Relaxed crystal structures

BaSrSnS3 (P3m1), relaxed in r2SCAN+rVV10:
{"group": "P3m1", "cell": {"a": 4.305, "c": 10.528}, "sites": [["Sn", "1a", 0, 0, 0], ["S", "1b", "1/3", "2/3", 0.1557], ["Ba", "1c", "2/3", "1/3", 0.3364], ["S", "1a", 0, 0, 0.5188], ["Sr", "1b", "1/3", "2/3", 0.6824], ["S", "1c", "2/3", "1/3", 0.8424]]}

BaSr2SnS4 (Cm), relaxed in r2SCAN+rVV10:
{"group": "Cm", "cell": {"a": 8.468, "b": 8.806, "c": 6.135, "beta": 91}, "sites": [["Sn", "2a", 0.01, 0, 0.01], ["Ba", "2a", 0.5111, 0, -0.0084], ["Sr", "4b", 0.2481, 0.2447, 0.489], ["S", "2a", 0.5029, 0, 0.4922], ["S", "4b", 0.2205, 0.2142, 0.9911], ["S", "2a", 0.9955, 0, 0.4413]]}

BaSr3SnS5 (P1), relaxed in r2SCAN+rVV10:
{"group": "P1", "cell": {"a": 7.439, "b": 7.434, "c": 6.115, "alpha": 66.04, "beta": 65.32, "gamma": 80.4}, "sites": [["Sn", "1a", 0.038, 0.016, 0.988], ["Ba", "1a", 0.4416, 0.8045, 0.385], ["Sr", "1a", 0.6407, 0.2012, 0.5815], ["Sr", "1a", 0.239, 0.4029, 0.1813], ["Sr", "1a", 0.845, 0.6039, 0.7792], ["S", "1a", 1.0315, 0.0091, 0.4155], ["S", "1a", 0.4467, 0.7996, 0.8861], ["S", "1a", 0.2335, 0.3854, 0.6949], ["S", "1a", 0.6467, 0.2138, 0.0734], ["S", "1a", 0.8477, 0.5897, 0.2867]]}

BaSr3SnSeS4 (P1), relaxed in r2SCAN+rVV10:
{"group": "P1", "cell": {"a": 7.483, "b": 7.507, "c": 6.137, "alpha": 66.06, "beta": 65.6, "gamma": 80.61}, "sites": [["Sn", "1a", 0.036, 0.019, 0.986], ["Ba", "1a", 0.4505, 0.7981, 0.3821], ["Sr", "1a", 0.6309, 0.1993, 0.5882], ["Sr", "1a", 0.2391, 0.4082, 0.1795], ["Sr", "1a", 0.8409, 0.5933, 0.787], ["Se", "1a", 0.0314, 0.0054, 0.4378], ["S", "1a", 0.4458, 0.7971, 0.8857], ["S", "1a", 0.2297, 0.3828, 0.6982], ["S", "1a", 0.6435, 0.2095, 0.0775], ["S", "1a", 0.8461, 0.5814, 0.291]]}

BaSr2CaSnSeS4 (P1), relaxed in r2SCAN+rVV10:
{"group": "P1", "cell": {"a": 7.443, "b": 7.417, "c": 6.084, "alpha": 65.79, "beta": 65.44, "gamma": 80.57}, "sites": [["Sn", "1a", 0.033, 0.02, 0.986], ["Ba", "1a", 0.4607, 0.7998, 0.3782], ["Sr", "1a", 0.6405, 0.2027, 0.5821], ["Sr", "1a", 0.2488, 0.4111, 0.1747], ["Ca", "1a", 0.8533, 0.5942, 0.7782], ["Se", "1a", 0.0372, 0.999, 0.4419], ["S", "1a", 0.4812, 0.7869, 0.8748], ["S", "1a", 0.2319, 0.3907, 0.6948], ["S", "1a", 0.6654, 0.2174, 0.0631], ["S", "1a", 0.8593, 0.5878, 0.2809]]}

Ba4SnTeS4 (P1), relaxed in r2SCAN+rVV10:
{"group": "P1", "cell": {"a": 7.866, "b": 8.05, "c": 6.388, "alpha": 66.77, "beta": 65.86, "gamma": 82.06}, "sites": [["Sn", "1a", 0.025, 0.03, 0.986], ["Ba", "1a", 0.4762, 0.7577, 0.4033], ["Ba", "1a", 0.6193, 0.1536, 0.6336], ["Ba", "1a", 0.2316, 0.4007, 0.2035], ["Ba", "1a", 0.8403, 0.5513, 0.824], ["Te", "1a", 0.0559, -0.0286, 0.542], ["S", "1a", 0.4686, 0.7525, 0.9106], ["S", "1a", 0.2269, 0.3527, 0.7285], ["S", "1a", 0.6713, 0.1523, 0.1062], ["S", "1a", 0.8293, 0.5307, 0.3405]]}

BaSr2SnSeS3 (Cm), relaxed in r2SCAN+rVV10:
{"group": "Cm", "cell": {"a": 8.585, "b": 12.229, "c": 6.133, "beta": 133.72}, "sites": [["Ba", "2a", 0, 0, 0], ["Sr", "4b", 0.004, 0.2452, 0.4977], ["Sn", "2a", 0.4904, 0, 0.9871], ["Se", "2a", 0.502, 0, 0.4463], ["S", "2a", 0.0721, 0, 0.5675], ["S", "4b", 0.0009, 0.2559, 0.9954]]}

BaSr2CaSnSeS4 (P1), relaxed in r2SCAN+rVV10:
{"group": "P1", "cell": {"a": 7.442, "b": 7.407, "c": 12.075, "alpha": 65.97, "beta": 65.61, "gamma": 80.33}, "sites": [["Sn", "1a", 0.008, 0.976, 0.004], ["Sn", "1a", 0.9782, 0.0069, 0.5039], ["Ba", "1a", 0.4014, 0.7994, 0.2013], ["Ba", "1a", 0.1881, 0.4058, 0.605], ["Ca", "1a", 0.4001, 0.7922, 0.6991], ["Ca", "1a", 0.192, 0.4059, 0.0946], ["Sr", "1a", 0.5826, 0.1988, 0.3013], ["Sr", "1a", 0.5792, 0.1982, 0.807], ["Sr", "1a", 0.7942, 0.5905, 0.4047], ["Sr", "1a", 0.7913, 0.5838, 0.904], ["Se", "1a", 0.9879, 0.0081, 0.2274], ["Se", "1a", -0.0087, 0.984, 0.7341], ["S", "1a", 0.3759, 0.7976, 0.9461], ["S", "1a", 0.4119, 0.8009, 0.4575], ["S", "1a", 0.1979, 0.4137, 0.8563], ["S", "1a", 0.1812, 0.3851, 0.3477], ["S", "1a", 0.5668, 0.2178, 0.053], ["S", "1a", 0.6027, 0.1815, 0.5535], ["S", "1a", 0.8146, 0.5939, 0.1476], ["S", "1a", 0.77, 0.5959, 0.658]]}

BaSr2CaSnSeS4 (Pmn21), relaxed in r2SCAN+rVV10:
{"group": "Pmn2_1", "cell": {"a": 4.277, "b": 30.184, "c": 4.29}, "sites": [["Sn", "2a", 0, 0.553, 0.04], ["S", "2a", 0, 0.6465, 0.0277], ["Sr", "2a", 0, 0.7436, 0.0277], ["S", "2a", 0, 0.8468, 0.0276], ["Sr", "2a", 0, 0.9498, 0.0275], ["S", "2a", 0, 0.0488, 0.0275], ["Ba", "2a", 0, 0.1535, 0.0276], ["S", "2a", 0, 0.2582, 0.0277], ["Ca", "2a", 0, 0.3525, 0.0248], ["Se", "2a", 0, 0.4476, 0.9959]]}

BaSr2CaSnSeS4 (Cmc21), relaxed in r2SCAN+rVV10:
{"group": "Cmc2_1", "cell": {"a": 4.246, "b": 60.029, "c": 4.348}, "sites": [["Sn", "4a", 0, 0.0233, 0.29], ["Se", "4a", 0, 0.0707, 0.1994], ["Sr", "4a", 0, 0.1215, 0.2048], ["S", "4a", 0, 0.1731, 0.2047], ["Sr", "4a", 0, 0.2248, 0.2047], ["S", "4a", 0, 0.2745, 0.2047], ["Ba", "4a", 0, 0.3271, 0.2047], ["S", "4a", 0, 0.3798, 0.2045], ["Ca", "4a", 0, 0.428, 0.1985], ["S", "4a", 0, 0.473, 0.1582]]}
